Relaxed structures: Pm-3m Mg3NF3(100) on Fm-3m PbS(100)

1 cell of Mg3NF3(100) on 1 of PbS(100), with [001] along [011]; the film is strained by +0.5% and +0.5% in the plane and +0.0% along its normal. The learned potential PET-MAD placed the film on the substrate, for up to three pairs of terminations. DFT then relaxed up to 6 Å on each side of the interface, with the rest of the substrate held and the rest of the film rigid, and the same atoms of each slab alone.

The interface (15 F, 15 Mg, 5 N, 8 Pb and 8 S atoms), relaxed in r2SCAN+rVV10:
51
Lattice="4.2033 0 0 0 4.2033 0 0 0 56" pbc="T T F"
S 0.006 0.008 6.902
Pb 2.106 2.104 6.855
S 2.107 2.099 9.632
Pb 0.003 4.201 9.676
S 0 0 12.785
Pb 2.102 2.102 12.785
Pb 0 0 15.757
S 2.102 2.102 15.757
S 0 0 18.73
Pb 2.102 2.102 18.73
Pb 0 0 21.702
S 2.102 2.102 21.702
Pb 2.101 2.101 24.705
S 0.001 4.203 24.828
S 2.107 2.103 27.504
Pb 0.006 0.005 27.713
F 2.107 0.003 30.043
F 0.006 2.103 30.043
Mg 2.108 2.105 30.07
F 0.006 0.003 32.143
Mg 2.107 0.003 32.137
Mg 0.006 2.105 32.137
N 2.107 2.105 32.145
F 2.107 0.003 34.237
F 0.006 2.105 34.237
Mg 2.107 2.104 34.239
F 0.005 0.003 36.334
Mg 2.107 0.003 36.334
Mg 0.005 2.105 36.334
N 2.107 2.105 36.334
F 2.107 0.003 38.424
F 0.005 2.105 38.424
Mg 2.107 2.105 38.424
F 0.005 0.003 40.514
Mg 2.107 0.003 40.514
Mg 0.005 2.105 40.514
N 2.107 2.105 40.514
F 2.107 0.003 42.604
F 0.005 2.105 42.604
Mg 2.107 2.105 42.604
F 0.005 0.004 44.689
Mg 2.107 0.002 44.701
Mg 0.005 2.104 44.7
N 2.107 2.103 44.693
F 2.102 0 46.789
F 0.003 2.102 46.789
Mg 2.103 2.102 46.796
Mg 2.102 0 48.918
Mg 0.001 2.102 48.919
N 2.102 2.102 48.885
F 0.001 0.001 49.12

The strained slab of Pm-3m Mg3NF3(100) alone (15 F, 15 Mg and 5 N atoms), relaxed in r2SCAN+rVV10:
35
Lattice="4.2033 0 0 0 4.2033 0 0 0 33.6" pbc="T T F"
F 2.109 0.004 7.243
F 0.007 2.105 7.243
Mg 2.109 2.106 7.34
F 0.008 0.004 9.38
Mg 2.109 0.004 9.355
Mg 0.008 2.105 9.355
N 2.11 2.106 9.374
F 2.11 0.004 11.456
F 0.009 2.106 11.457
Mg 2.111 2.106 11.463
F 0.01 0.005 13.554
Mg 2.112 0.005 13.554
Mg 0.01 2.107 13.554
N 2.112 2.107 13.554
F 2.112 0.005 15.644
F 0.01 2.107 15.644
Mg 2.112 2.107 15.644
F 0.01 0.005 17.734
Mg 2.112 0.005 17.734
Mg 0.01 2.107 17.734
N 2.112 2.107 17.734
F 2.112 0.005 19.824
F 0.01 2.107 19.824
Mg 2.112 2.107 19.824
F 0.009 0.005 21.91
Mg 2.112 0.004 21.921
Mg 0.009 2.106 21.92
N 2.111 2.105 21.913
F 2.106 0.002 24.01
F 0.008 2.104 24.01
Mg 2.108 2.103 24.016
Mg 2.106 0.002 26.138
Mg 0.005 2.104 26.139
N 2.106 2.103 26.105
F 0.005 0.003 26.34

The interface (15 F, 15 Mg, 5 N, 8 Pb and 8 S atoms), relaxed in r2SCAN+rVV10:
51
Lattice="4.2033 0 0 0 4.2033 0 0 0 56" pbc="T T F"
S 0.006 0.008 6.849
Pb 2.106 2.104 6.803
S 2.107 2.099 9.58
Pb 0.003 4.201 9.624
S 0 0 12.733
Pb 2.102 2.102 12.733
Pb 0 0 15.705
S 2.102 2.102 15.705
S 0 0 18.677
Pb 2.102 2.102 18.677
Pb 0 0 21.649
S 2.102 2.102 21.649
S 0.004 0.004 24.569
Pb 2.091 2.093 24.606
Pb 4.195 4.203 27.581
S 2.058 2.057 27.711
N 0.004 0.017 30.305
Mg 2.106 0.025 30.365
Mg 0.011 2.119 30.366
F 2.109 2.123 30.655
Mg 0.003 0.016 32.468
F 2.105 0.019 32.466
F 0.005 2.118 32.466
N 0.003 0.016 34.558
Mg 2.104 0.016 34.558
Mg 0.003 2.117 34.558
F 2.105 2.118 34.566
Mg 0.002 0.015 36.653
F 2.104 0.015 36.653
F 0.002 2.117 36.653
N 0.002 0.015 38.743
Mg 2.104 0.015 38.743
Mg 0.002 2.117 38.743
F 2.104 2.117 38.743
Mg 0.002 0.015 40.833
F 2.104 0.015 40.833
F 0.002 2.117 40.833
N 0.002 0.015 42.923
Mg 2.104 0.015 42.923
Mg 0.002 2.117 42.923
F 2.104 2.117 42.923
Mg 0.001 0.014 45.014
F 2.102 0.014 45.013
F 4.201 2.116 45.013
Mg 2.1 0.012 47.126
N 4.202 0.013 47.099
F 2.101 2.115 47.087
Mg 4.2 2.114 47.126
Mg 4.202 0.011 49.147
F 2.099 0.011 49.216
F 4.2 2.115 49.217

The strained slab of Pm-3m Mg3NF3(100) alone (15 F, 15 Mg and 5 N atoms), relaxed in r2SCAN+rVV10:
35
Lattice="4.2033 0 0 0 4.2033 0 0 0 33.6" pbc="T T F"
F 2.097 2.113 7.284
Mg 2.098 0.012 7.472
N 4.199 0.012 7.495
Mg 4.199 2.113 7.472
F 2.098 0.012 9.578
Mg 4.2 0.012 9.585
F 4.199 2.114 9.578
Mg 2.099 0.012 11.681
N 4.2 0.012 11.68
F 2.099 2.114 11.676
Mg 4.2 2.114 11.681
F 2.1 0.013 13.776
Mg 4.201 0.013 13.776
F 4.201 2.115 13.776
Mg 2.1 0.013 15.866
N 4.201 0.013 15.866
F 2.1 2.115 15.866
Mg 4.201 2.115 15.866
F 2.1 0.013 17.956
Mg 4.201 0.013 17.956
F 4.201 2.115 17.956
Mg 2.1 0.013 20.046
N 4.201 0.013 20.046
F 2.1 2.115 20.046
Mg 4.201 2.115 20.046
F 2.097 0.012 22.136
Mg 4.199 0.012 22.136
F 4.197 2.114 22.136
Mg 2.096 0.01 24.248
N 4.198 0.011 24.222
F 2.096 2.113 24.21
Mg 4.196 2.112 24.249
F 2.094 0.009 26.339
Mg 4.198 0.009 26.27
F 4.196 2.113 26.34
